Relaxed structures from a DFT study of Mo(PF3)5 adsorbed on Si-terminated Mo3Si(110)

They can include metastable forms and reference structures, such as a clean host or a free molecule. Learned potentials proposed many of the starting structures, and made any amorphous part.

A slab (F15Mo73P5Si36), relaxed in rev-vdW-DF2 with the first 48 atoms held:
129
Lattice="14.6733 0 0 -4.8911 13.8341 0 0 0 25" pbc="T T F"
Si 7.337 0 6
Si 3.261 1.153 6
Si -0.815 2.306 6
Si 9.782 3.459 6
Si 5.706 4.611 6
Si 1.63 5.764 6
Si -2.446 6.917 6
Si 8.152 8.07 6
Si 4.076 9.223 6
Si 0 10.376 6
Si -4.076 11.528 6
Si 6.522 12.681 6
Mo 0.815 0.288 6.865
Mo 9.782 0.865 6.865
Mo 7.337 2.594 6.865
Mo 1.63 3.17 6.865
Mo -0.815 4.9 6.865
Mo 8.152 5.476 6.865
Mo 5.706 7.205 6.865
Mo 0 7.782 6.865
Mo -2.446 9.511 6.865
Mo 6.521 10.087 6.865
Mo 4.076 11.817 6.865
Mo -1.63 12.393 6.865
Mo 5.299 0.576 7.729
Mo 12.635 0.576 7.729
Mo 4.484 2.882 7.729
Mo 11.82 2.882 7.729
Mo 3.668 5.188 7.729
Mo 11.005 5.188 7.729
Mo 2.853 7.493 7.729
Mo 10.19 7.493 7.729
Mo 2.038 9.799 7.729
Mo 9.375 9.799 7.729
Mo 1.223 12.105 7.729
Mo 8.559 12.105 7.729
Mo 8.152 0.288 8.594
Mo 2.446 0.865 8.594
Mo 0 2.594 8.594
Mo 8.967 3.17 8.594
Mo 6.522 4.9 8.594
Mo 0.815 5.476 8.594
Mo -1.63 7.205 8.594
Mo 7.337 7.782 8.594
Mo 4.891 9.511 8.594
Mo -0.815 10.087 8.594
Mo -3.261 11.817 8.594
Mo 5.706 12.393 8.594
Si 0.019 0.004 9.434
Si 10.582 1.147 9.436
Si 6.536 2.312 9.435
Si 2.43 3.455 9.435
Si -1.613 4.617 9.435
Si 8.951 5.767 9.446
Si 4.905 6.917 9.436
Si 0.8 8.065 9.43
Si 7.326 10.361 9.447
Si 3.274 11.535 9.433
Si -0.828 12.678 9.431
Si 11.4 9.218 9.451
Mo 4.174 1.478 10.316
Mo 12.946 1.98 10.311
Mo 10.689 3.788 10.309
Mo 4.794 4.292 10.311
Mo 2.546 6.089 10.32
Mo 11.311 6.597 10.311
Mo 3.16 8.896 10.307
Mo 0.91 10.7 10.314
Mo 9.682 11.199 10.315
Mo 7.44 12.992 10.305
Mo 1.535 13.513 10.318
Mo 9.034 8.375 10.394
Mo -0.394 6.342 11.148
Mo 6.096 8.636 11.149
Mo 5.295 10.948 11.149
Mo 1.226 1.731 11.159
Mo 8.555 1.726 11.156
Mo 0.415 4.035 11.158
Mo 7.744 4.038 11.16
Mo 6.924 6.345 11.17
Mo -1.219 8.649 11.153
Mo -2.033 10.957 11.155
Mo -2.846 13.261 11.155
Mo 4.482 13.257 11.157
Mo 11.35 1.41 12.109
Mo 5.777 2.035 12.111
Mo 3.191 3.722 12.107
Mo 12.307 4.342 12.09
Mo 9.692 6.025 12.135
Mo 4.162 6.663 12.124
Mo 1.553 8.334 12.098
Mo 10.732 8.978 12.114
Mo 8.044 10.629 12.14
Mo 2.51 11.273 12.108
Mo -0.076 12.944 12.105
Mo 9.043 13.579 12.097
Si 3.339 1.183 12.687
Si 13.783 2.276 12.683
Si 9.869 3.466 12.662
Si 5.631 4.564 12.669
Si 1.718 5.796 12.69
Si 12.17 6.861 12.656
Si 3.984 9.22 12.659
Si 0.076 10.404 12.684
Si 10.503 11.524 12.661
Si 6.603 12.713 12.656
Si 2.37 13.808 12.691
Si 8.145 8.114 12.859
F 9.697 5.893 14.645
F 11.218 9.072 14.656
F 4.938 6.897 14.78
F 5.674 11.391 15.116
F 7.482 5.314 15.314
P 8.533 6.459 15.634
Mo 7.875 8.691 15.624
F 7.9 12.205 15.625
P 5.663 7.881 15.82
P 10.107 9.367 15.802
P 7.01 10.914 15.832
F 4.443 8.867 16.03
F 10.521 10.869 16.063
F 9.157 5.779 16.913
F 10.972 8.721 16.961
F 5.385 6.948 17.07
F 6.509 11.307 17.289
P 7.915 8.759 17.939
F 8.703 9.945 18.638
F 8.55 7.589 18.785
F 6.582 8.891 18.781

A slab (F15Mo73P5Si36), relaxed in rev-vdW-DF2 with the first 48 atoms held:
129
Lattice="14.6733 0 0 -4.8911 13.8341 0 0 0 25" pbc="T T F"
Si 7.337 0 6
Si 3.261 1.153 6
Si -0.815 2.306 6
Si 9.782 3.459 6
Si 5.706 4.611 6
Si 1.63 5.764 6
Si -2.446 6.917 6
Si 8.152 8.07 6
Si 4.076 9.223 6
Si 0 10.376 6
Si -4.076 11.528 6
Si 6.522 12.681 6
Mo 0.815 0.288 6.865
Mo 9.782 0.865 6.865
Mo 7.337 2.594 6.865
Mo 1.63 3.17 6.865
Mo -0.815 4.9 6.865
Mo 8.152 5.476 6.865
Mo 5.706 7.205 6.865
Mo 0 7.782 6.865
Mo -2.446 9.511 6.865
Mo 6.521 10.087 6.865
Mo 4.076 11.817 6.865
Mo -1.63 12.393 6.865
Mo 5.299 0.576 7.729
Mo 12.635 0.576 7.729
Mo 4.484 2.882 7.729
Mo 11.82 2.882 7.729
Mo 3.668 5.188 7.729
Mo 11.005 5.188 7.729
Mo 2.853 7.493 7.729
Mo 10.19 7.493 7.729
Mo 2.038 9.799 7.729
Mo 9.375 9.799 7.729
Mo 1.223 12.105 7.729
Mo 8.559 12.105 7.729
Mo 8.152 0.288 8.594
Mo 2.446 0.865 8.594
Mo 0 2.594 8.594
Mo 8.967 3.17 8.594
Mo 6.522 4.9 8.594
Mo 0.815 5.476 8.594
Mo -1.63 7.205 8.594
Mo 7.337 7.782 8.594
Mo 4.891 9.511 8.594
Mo -0.815 10.087 8.594
Mo -3.261 11.817 8.594
Mo 5.706 12.393 8.594
Si 0.016 0.008 9.437
Si 10.58 1.152 9.434
Si 6.536 2.309 9.431
Si 2.432 3.453 9.435
Si -1.613 4.628 9.445
Si 8.965 5.765 9.438
Si 4.911 6.924 9.434
Si 0.795 8.067 9.439
Si -3.244 9.218 9.445
Si 7.322 10.365 9.436
Si 3.274 11.532 9.434
Si -0.828 12.676 9.433
Mo 4.174 1.477 10.318
Mo 12.942 1.998 10.311
Mo 10.7 3.803 10.305
Mo 4.797 4.29 10.313
Mo 2.546 6.09 10.304
Mo 9.074 8.377 10.318
Mo 3.163 8.899 10.317
Mo 0.909 10.696 10.319
Mo 9.69 11.195 10.306
Mo 7.432 13.007 10.309
Mo 1.534 13.509 10.317
Mo 11.322 6.6 10.376
Mo 1.224 1.734 11.161
Mo 8.555 1.726 11.153
Mo 0.406 4.038 11.16
Mo 7.744 4.039 11.152
Mo -0.403 6.342 11.167
Mo 6.94 6.341 11.161
Mo -1.227 8.641 11.184
Mo 6.111 8.645 11.156
Mo -2.032 10.953 11.161
Mo 5.293 10.95 11.158
Mo -2.843 13.265 11.152
Mo 4.479 13.254 11.157
Mo 11.332 1.408 12.094
Mo 5.784 2.047 12.105
Mo 3.193 3.721 12.107
Mo 4.157 6.655 12.102
Mo 1.562 8.332 12.111
Mo 10.704 8.989 12.127
Mo 8.077 10.641 12.092
Mo 2.519 11.265 12.111
Mo -0.071 12.947 12.11
Mo 9.027 13.582 12.102
Mo 12.302 4.333 12.16
Mo 9.707 6.019 12.209
Si 9.853 3.47 12.626
Si 3.34 1.183 12.689
Si 13.779 2.273 12.681
Si 5.632 4.585 12.682
Si 1.732 5.791 12.658
Si 8.227 8.116 12.672
Si 3.999 9.194 12.687
Si 0.081 10.408 12.69
Si 10.511 11.545 12.651
Si 6.598 12.707 12.68
Si 2.368 13.807 12.688
Si 12.187 6.854 12.787
F 10.808 9.239 14.535
F 0.031 4.522 14.911
F 8.133 5.341 14.885
F 0.241 6.884 15.278
F 10.162 2.722 15.354
F -1.627 9.095 15.389
Mo 11.582 5.968 15.489
P 11.69 8.302 15.527
P -0.742 5.697 15.632
F 12.535 2.591 15.739
P 9.225 6.054 15.792
P 11.347 3.618 15.924
F 8.495 7.447 15.97
F 11.165 9.059 16.816
F -0.146 5.395 17.071
F 8.718 5.391 17.141
F 11.043 3.258 17.434
P 11.778 6.302 17.788
F -1.821 7.368 18.258
F 10.562 6.868 18.618
F 12.201 5.17 18.796

A slab (F15Mo73P5Si36), relaxed in rev-vdW-DF2 with the first 48 atoms held:
129
Lattice="14.6733 0 0 -4.8911 13.8341 0 0 0 25" pbc="T T F"
Si 7.337 0 6
Si 3.261 1.153 6
Si -0.815 2.306 6
Si 9.782 3.459 6
Si 5.706 4.611 6
Si 1.63 5.764 6
Si -2.446 6.917 6
Si 8.152 8.07 6
Si 4.076 9.223 6
Si 0 10.376 6
Si -4.076 11.528 6
Si 6.522 12.681 6
Mo 0.815 0.288 6.865
Mo 9.782 0.865 6.865
Mo 7.337 2.594 6.865
Mo 1.63 3.17 6.865
Mo -0.815 4.9 6.865
Mo 8.152 5.476 6.865
Mo 5.706 7.205 6.865
Mo 0 7.782 6.865
Mo -2.446 9.511 6.865
Mo 6.521 10.087 6.865
Mo 4.076 11.817 6.865
Mo -1.63 12.393 6.865
Mo 5.299 0.576 7.729
Mo 12.635 0.576 7.729
Mo 4.484 2.882 7.729
Mo 11.82 2.882 7.729
Mo 3.668 5.188 7.729
Mo 11.005 5.188 7.729
Mo 2.853 7.493 7.729
Mo 10.19 7.493 7.729
Mo 2.038 9.799 7.729
Mo 9.375 9.799 7.729
Mo 1.223 12.105 7.729
Mo 8.559 12.105 7.729
Mo 8.152 0.288 8.594
Mo 2.446 0.865 8.594
Mo 0 2.594 8.594
Mo 8.967 3.17 8.594
Mo 6.522 4.9 8.594
Mo 0.815 5.476 8.594
Mo -1.63 7.205 8.594
Mo 7.337 7.782 8.594
Mo 4.891 9.511 8.594
Mo -0.815 10.087 8.594
Mo -3.261 11.817 8.594
Mo 5.706 12.393 8.594
Si 10.585 1.138 9.448
Si 6.535 2.312 9.434
Si 2.434 3.455 9.43
Si -1.611 4.617 9.434
Si 8.952 5.758 9.436
Si 4.905 6.921 9.433
Si 0.8 8.066 9.435
Si -3.244 9.231 9.436
Si 7.321 10.38 9.445
Si 3.277 11.529 9.437
Si -0.832 12.676 9.434
Si 9.775 13.83 9.447
Mo 4.171 1.475 10.315
Mo 12.941 1.976 10.309
Mo 10.7 3.769 10.304
Mo 4.796 4.288 10.318
Mo 2.543 6.088 10.316
Mo 11.316 6.593 10.31
Mo 9.06 8.4 10.307
Mo 3.164 8.902 10.311
Mo 0.914 10.7 10.319
Mo 9.679 11.21 10.316
Mo 1.531 13.509 10.311
Mo 7.411 12.994 10.388
Mo 1.229 1.734 11.15
Mo 8.556 1.724 11.155
Mo 0.417 4.041 11.151
Mo 7.742 4.031 11.158
Mo -0.404 6.345 11.159
Mo 6.923 6.335 11.154
Mo -1.217 8.648 11.159
Mo 6.111 8.647 11.156
Mo -2.032 10.954 11.156
Mo 5.298 10.959 11.172
Mo -2.854 13.257 11.158
Mo 4.471 13.25 11.156
Mo 5.774 2.045 12.11
Mo 3.184 3.72 12.105
Mo 12.303 4.361 12.096
Mo 9.721 6.017 12.106
Mo 4.148 6.645 12.11
Mo 1.562 8.334 12.108
Mo 10.671 8.95 12.095
Mo 8.042 10.625 12.125
Mo 2.524 11.268 12.114
Mo -0.076 12.945 12.103
Mo 9.101 13.597 12.12
Mo 11.314 1.419 12.151
Si 13.769 2.313 12.642
Si 3.336 1.18 12.685
Si 9.862 3.491 12.658
Si 5.631 4.581 12.69
Si 1.709 5.793 12.687
Si 12.152 6.89 12.683
Si 8.24 8.066 12.653
Si 4.003 9.174 12.67
Si 0.084 10.405 12.69
Si 10.516 11.469 12.671
Si 2.358 13.819 12.671
Si 6.544 12.748 12.836
F 7.562 10.26 14.581
F 0.116 0.039 14.691
F 3.781 11.454 14.805
F 9.079 2.223 15.16
F 11.268 3.148 15.634
Mo 6.555 13.467 15.605
P 13.642 0.468 15.742
P 10.457 1.805 15.834
F -0.694 2.013 15.792
P 7.432 11.32 15.807
P 4.391 12.539 15.805
F 3.111 13.471 15.882
F 8.909 11.107 16.33
F 6.721 10.287 16.769
F 14.49 0.06 17.015
F 4.097 11.696 17.11
F 9.968 2.141 17.31
P 6.636 13.531 17.917
F 12.23 0.927 18.625
F 7.401 12.392 18.707
F 5.328 13.527 18.801

A slab (F15Mo73P5Si36), relaxed in rev-vdW-DF2 with the first 48 atoms held:
129
Lattice="14.6733 0 0 -4.8911 13.8341 0 0 0 25" pbc="T T F"
Si 7.337 0 6
Si 3.261 1.153 6
Si -0.815 2.306 6
Si 9.782 3.459 6
Si 5.706 4.611 6
Si 1.63 5.764 6
Si -2.446 6.917 6
Si 8.152 8.07 6
Si 4.076 9.223 6
Si 0 10.376 6
Si -4.076 11.528 6
Si 6.522 12.681 6
Mo 0.815 0.288 6.865
Mo 9.782 0.865 6.865
Mo 7.337 2.594 6.865
Mo 1.63 3.17 6.865
Mo -0.815 4.9 6.865
Mo 8.152 5.476 6.865
Mo 5.706 7.205 6.865
Mo 0 7.782 6.865
Mo -2.446 9.511 6.865
Mo 6.521 10.087 6.865
Mo 4.076 11.817 6.865
Mo -1.63 12.393 6.865
Mo 5.299 0.576 7.729
Mo 12.635 0.576 7.729
Mo 4.484 2.882 7.729
Mo 11.82 2.882 7.729
Mo 3.668 5.188 7.729
Mo 11.005 5.188 7.729
Mo 2.853 7.493 7.729
Mo 10.19 7.493 7.729
Mo 2.038 9.799 7.729
Mo 9.375 9.799 7.729
Mo 1.223 12.105 7.729
Mo 8.559 12.105 7.729
Mo 8.152 0.288 8.594
Mo 2.446 0.865 8.594
Mo 0 2.594 8.594
Mo 8.967 3.17 8.594
Mo 6.522 4.9 8.594
Mo 0.815 5.476 8.594
Mo -1.63 7.205 8.594
Mo 7.337 7.782 8.594
Mo 4.891 9.511 8.594
Mo -0.815 10.087 8.594
Mo -3.261 11.817 8.594
Mo 5.706 12.393 8.594
Si 0.015 0.01 9.437
Si 10.581 1.157 9.445
Si 6.541 2.307 9.438
Si 2.425 3.451 9.433
Si -1.628 4.611 9.437
Si 8.95 5.749 9.444
Si 4.905 6.924 9.434
Si 0.802 8.068 9.429
Si -3.245 9.222 9.437
Si 7.321 10.368 9.437
Si 3.274 11.534 9.433
Si -0.828 12.678 9.435
Mo 4.174 1.476 10.317
Mo 12.935 1.999 10.319
Mo 4.788 4.285 10.299
Mo 2.541 6.086 10.311
Mo 11.31 6.574 10.306
Mo 9.068 8.378 10.317
Mo 3.163 8.899 10.318
Mo 0.912 10.701 10.318
Mo 9.688 11.2 10.311
Mo 7.429 13.014 10.308
Mo 1.537 13.514 10.32
Mo 10.688 3.777 10.371
Mo -0.403 6.337 11.145
Mo 1.225 1.73 11.155
Mo 8.563 1.734 11.184
Mo 0.398 4.035 11.159
Mo 7.737 4.033 11.162
Mo 6.929 6.337 11.158
Mo 6.113 8.642 11.161
Mo -1.217 8.65 11.152
Mo 5.29 10.946 11.153
Mo -2.034 10.955 11.158
Mo -2.848 13.258 11.158
Mo 4.479 13.257 11.162
Mo 11.307 1.39 12.132
Mo 5.775 2.043 12.11
Mo 3.179 3.721 12.1
Mo 4.144 6.656 12.105
Mo 1.553 8.329 12.104
Mo 10.679 8.964 12.107
Mo 8.089 10.627 12.103
Mo 2.517 11.263 12.11
Mo -0.074 12.944 12.111
Mo 9.042 13.57 12.094
Mo 12.3 4.357 12.206
Mo 9.699 6.038 12.158
Si 12.166 6.899 12.621
Si 3.337 1.182 12.686
Si 13.785 2.264 12.673
Si 5.599 4.585 12.65
Si 1.706 5.792 12.679
Si 8.23 8.099 12.691
Si 3.996 9.194 12.688
Si 0.078 10.403 12.688
Si 10.519 11.502 12.681
Si 6.608 12.669 12.657
Si 2.365 13.802 12.692
Si 9.82 3.523 12.777
F 11.244 1.199 14.557
F -0.776 5.15 14.811
F 7.208 5.771 14.88
F 11.06 8.124 15.098
F 7.142 3.394 15.19
Mo 10.418 4.504 15.418
F 9.054 1.345 15.499
P 10.396 2.172 15.544
P 8.051 4.629 15.572
P 12.785 4.486 15.731
P 10.443 6.88 15.881
F 13.505 3.097 15.972
F 9.06 7.554 16.246
F 10.992 1.492 16.845
F 7.439 4.856 17.017
F -1.389 5.202 17.053
F 11.21 7.224 17.224
P 10.252 4.266 17.733
F 9.251 3.166 18.274
F 11.496 3.829 18.595
F 9.757 5.438 18.664

A slab (F15Mo73P5Si36), relaxed in rev-vdW-DF2 with the first 48 atoms held:
129
Lattice="14.6733 0 0 -4.8911 13.8341 0 0 0 25" pbc="T T F"
Si 7.337 0 6
Si 3.261 1.153 6
Si -0.815 2.306 6
Si 9.782 3.459 6
Si 5.706 4.611 6
Si 1.63 5.764 6
Si -2.446 6.917 6
Si 8.152 8.07 6
Si 4.076 9.223 6
Si 0 10.376 6
Si -4.076 11.528 6
Si 6.522 12.681 6
Mo 0.815 0.288 6.865
Mo 9.782 0.865 6.865
Mo 7.337 2.594 6.865
Mo 1.63 3.17 6.865
Mo -0.815 4.9 6.865
Mo 8.152 5.476 6.865
Mo 5.706 7.205 6.865
Mo 0 7.782 6.865
Mo -2.446 9.511 6.865
Mo 6.521 10.087 6.865
Mo 4.076 11.817 6.865
Mo -1.63 12.393 6.865
Mo 5.299 0.576 7.729
Mo 12.635 0.576 7.729
Mo 4.484 2.882 7.729
Mo 11.82 2.882 7.729
Mo 3.668 5.188 7.729
Mo 11.005 5.188 7.729
Mo 2.853 7.493 7.729
Mo 10.19 7.493 7.729
Mo 2.038 9.799 7.729
Mo 9.375 9.799 7.729
Mo 1.223 12.105 7.729
Mo 8.559 12.105 7.729
Mo 8.152 0.288 8.594
Mo 2.446 0.865 8.594
Mo 0 2.594 8.594
Mo 8.967 3.17 8.594
Mo 6.522 4.9 8.594
Mo 0.815 5.476 8.594
Mo -1.63 7.205 8.594
Mo 7.337 7.782 8.594
Mo 4.891 9.511 8.594
Mo -0.815 10.087 8.594
Mo -3.261 11.817 8.594
Mo 5.706 12.393 8.594
Si 0.018 0.004 9.437
Si 10.585 1.148 9.433
Si 6.535 2.31 9.435
Si 2.423 3.462 9.441
Si -1.617 4.61 9.426
Si 8.954 5.756 9.428
Si 4.902 6.928 9.444
Si 0.821 8.073 9.448
Si -3.246 9.231 9.427
Si 7.327 10.376 9.435
Si 3.272 11.527 9.444
Si -0.831 12.668 9.441
Mo 4.17 1.477 10.308
Mo 12.948 1.98 10.316
Mo 10.694 3.777 10.317
Mo 4.782 4.3 10.304
Mo 2.532 6.126 10.329
Mo 11.312 6.588 10.309
Mo 9.071 8.398 10.303
Mo 0.921 10.668 10.319
Mo 9.681 11.204 10.323
Mo 7.438 12.999 10.31
Mo 1.536 13.498 10.31
Mo 3.203 8.92 10.36
Mo -0.436 6.328 11.144
Mo 6.936 6.339 11.143
Mo 6.143 8.658 11.15
Mo 1.222 1.731 11.163
Mo 8.565 1.73 11.154
Mo 0.396 4.033 11.164
Mo 7.744 4.031 11.153
Mo -1.247 8.633 11.15
Mo -2.052 10.947 11.158
Mo 5.311 10.955 11.158
Mo -2.859 13.257 11.16
Mo 4.486 13.257 11.156
Mo 11.339 1.42 12.108
Mo 5.762 2.047 12.104
Mo 3.191 3.724 12.112
Mo 12.299 4.345 12.107
Mo 9.712 6.013 12.101
Mo 4.237 6.671 12.137
Mo 10.673 8.957 12.101
Mo 8.057 10.624 12.134
Mo 2.555 11.286 12.129
Mo -0.076 12.945 12.101
Mo 9.037 13.569 12.109
Mo 1.461 8.303 12.229
Si 3.336 1.182 12.684
Si 13.777 2.273 12.688
Si 9.855 3.481 12.69
Si 5.629 4.58 12.664
Si 1.725 5.773 12.666
Si 12.14 6.881 12.682
Si 8.251 8.066 12.651
Si 0.06 10.427 12.662
Si 10.508 11.495 12.692
Si 6.598 12.728 12.665
Si 2.359 13.829 12.664
Si 4.023 9.166 12.792
P 1.116 8.11 14.524
F 2.719 11.398 14.618
F 7.354 10.341 14.758
F 6.811 5.735 15.028
F -0.084 7.261 15.108
F 4.994 11.837 15.113
Mo 4.56 8.461 15.331
F 2.278 7.384 15.427
F 0.942 9.335 15.523
P 3.945 10.696 15.463
P 6.613 9.274 15.737
P 5.533 6.321 15.772
F 4.667 4.997 15.862
F 7.884 8.323 15.881
F 3.493 11.331 16.841
F 6.892 10.134 17.04
F 6.186 6.205 17.215
P 3.98 8.356 17.582
F 2.596 8.991 18.009
F 3.729 6.942 18.251
F 4.861 8.983 18.725
